Relaxed structures from a DFT study of CoP (Pnma)

They can include metastable forms and reference structures, such as a clean host or a free molecule. Learned potentials proposed many of the starting structures, and made any amorphous part.

A crystal (CoP), relaxed in rev-vdW-DF2:
{"group": "Pnma", "cell": {"a": 5.059, "b": 3.266, "c": 5.527}, "sites": [["Co", "4c", 0, 0.25, 0.3034], ["P", "4c", 0.1929, 0.25, 0.9168]]}
